Relaxed structures from a DFT study of these cases:
- bulk polar (Pca21) HfO2; stress-free
- bulk bcc W; stress-free
- a shorted capacitor of polar (Pca21) HfO2 (001) between W(110) electrodes; 6 cation planes thick, bcc W strained to fit the film, abrupt single-domain model

They can include metastable forms, forms that only their symmetry keeps from distorting, and reference structures, such as a clean host or a free molecule. Many lattices were held, and may come from another functional. Learned potentials proposed many of the starting structures, and made any amorphous part.

A periodic stack of film and electrode (36 Hf, 72 O and 55 W atoms), relaxed in r2SCAN+rVV10 with its third lattice vector free:
163
Lattice="5.2214 0 0 0 15.0354 0 -1.2747 4.0671 26.6802" pbc="T T T"
Hf 2.509 2.518 0.007
Hf 5.049 4.981 0.064
O 0.741 1.598 0.552
O 3.33 5.948 0.639
O 3.328 10.973 0.653
O 0.734 11.592 0.738
O 3.394 0.948 0.767
O 0.792 6.575 0.779
O 1.392 3.939 1.098
O 3.958 8.538 1.132
O 3.987 3.568 1.191
O 1.357 9.033 1.15
O 3.95 13.542 1.177
O 1.342 14.056 1.178
Hf 0.148 2.552 2.442
Hf 2.75 9.978 2.448
Hf 2.735 4.953 2.455
Hf 0.149 7.638 2.474
Hf 0.153 12.625 2.484
Hf 2.771 14.922 2.505
O 1.909 1.619 3.109
O 4.5 5.911 3.113
O 4.514 10.922 3.144
O 4.527 0.879 3.172
O 1.896 6.643 3.175
O 1.911 11.668 3.174
O 3.797 3.565 3.686
O 1.181 3.96 3.654
O 3.806 8.588 3.69
O 1.204 9.005 3.697
O 3.831 13.571 3.739
O 1.216 14.004 3.738
Hf 2.413 2.595 4.965
Hf -0.205 4.931 4.954
Hf 2.41 7.628 4.979
Hf -0.202 9.959 4.983
Hf 2.408 12.634 5.022
Hf -0.198 14.946 5.021
O 3.248 0.872 5.631
O 0.642 1.651 5.611
O 3.261 5.898 5.619
O 0.638 6.661 5.614
O 3.254 10.907 5.638
O 0.64 11.681 5.652
O 3.96 3.553 6.209
O 1.346 3.987 6.196
O 3.955 8.574 6.223
O 1.346 9.004 6.221
O 3.953 13.573 6.268
O 1.343 14.016 6.28
Hf 0.152 2.599 7.48
Hf 2.762 4.924 7.466
Hf 0.146 7.618 7.468
Hf 2.761 9.954 7.495
Hf 0.164 12.636 7.534
Hf 2.779 14.966 7.529
O 1.95 1.692 8.073
O 4.526 5.887 8.103
O 1.915 6.663 8.092
O 4.558 10.873 8.099
O 1.951 11.706 8.123
O 4.574 15.875 8.089
O 3.829 3.546 8.732
O 1.217 4.005 8.733
O 1.225 8.994 8.731
O 3.835 8.551 8.753
O 3.865 13.564 8.794
O 1.255 14.034 8.828
Hf 2.377 2.65 9.98
Hf -0.227 4.944 9.978
Hf 2.393 7.568 9.967
Hf -0.203 9.916 9.966
Hf 2.418 12.654 10.037
Hf -0.196 14.968 10.036
O 0.611 1.705 10.479
O 3.262 10.882 10.536
O 0.63 11.695 10.535
O 3.208 15.904 10.471
O 3.196 5.833 10.559
O 0.598 6.664 10.598
O 3.921 3.528 11.28
O 1.256 4.051 11.3
O 3.891 8.596 11.312
O 1.328 8.901 11.25
O 3.902 13.65 11.322
O 1.303 13.96 11.456
Hf 2.763 15.123 12.437
Hf 0.16 2.631 12.47
Hf 2.799 4.783 12.529
Hf 0.098 7.671 12.497
Hf 2.685 9.935 12.461
Hf 0.025 12.515 12.458
O 2.098 1.976 12.749
O -0.497 15.778 12.784
O 0.797 10.691 12.899
O 3.352 11.783 12.938
O 4.125 6.176 12.977
O 1.497 6.289 13.331
W 0.748 10.352 14.912
W -0.329 15.761 14.877
W 2.135 17.253 14.856
W 4.443 3.549 15.049
W 1.54 4.908 15.044
W 4.061 6.294 15.038
W 1.341 7.658 15.035
W 3.21 11.777 14.954
W 3.66 9.013 15.073
W 0.289 13.124 15.223
W 2.601 14.455 15.188
W 0.71 2.834 17.181
W 3.07 4.225 17.207
W 0.248 5.611 17.236
W 2.624 6.962 17.244
W -0.2 8.337 17.241
W 2.164 9.706 17.227
W 1.195 15.204 17.246
W 3.566 16.54 17.204
W -0.688 11.046 17.264
W 1.685 12.383 17.286
W 4.044 13.792 17.276
W -0.705 3.555 19.41
W 1.658 4.906 19.437
W -0.238 15.852 19.433
W 2.141 17.227 19.415
W 4.045 6.274 19.463
W 1.211 7.643 19.454
W 3.583 9.004 19.456
W 0.729 10.366 19.478
W 3.109 11.735 19.483
W 0.258 13.108 19.47
W 2.616 14.478 19.458
W 1.181 15.154 21.646
W 3.578 16.532 21.618
W 0.718 17.887 21.624
W 3.079 4.224 21.659
W 0.242 5.602 21.675
W 2.612 6.923 21.7
W -0.237 8.302 21.671
W 2.141 9.67 21.68
W -0.691 11.078 21.711
W 1.67 12.428 21.711
W 4.034 13.796 21.713
W 2.108 17.114 23.743
W -0.651 18.612 23.731
W 3.632 9.016 23.815
W 0.822 10.32 23.762
W 2.578 14.563 23.802
W 1.684 4.82 23.927
W 3.96 6.113 23.943
W 1.163 7.5 23.909
W 0.226 13.225 23.909
W -0.312 15.841 23.917
W 3.093 11.633 23.974
O 0.06 8.943 25.171
O 2.857 7.715 25.297
O 2.04 13.181 25.288
O -0.608 17.427 25.44
O -0.708 12.367 25.527
O 1.962 18.289 25.46
Hf 1.119 11.681 26.616
Hf 3.74 14.046 26.644
Hf 1.092 16.707 26.64
Hf 3.715 18.991 26.601
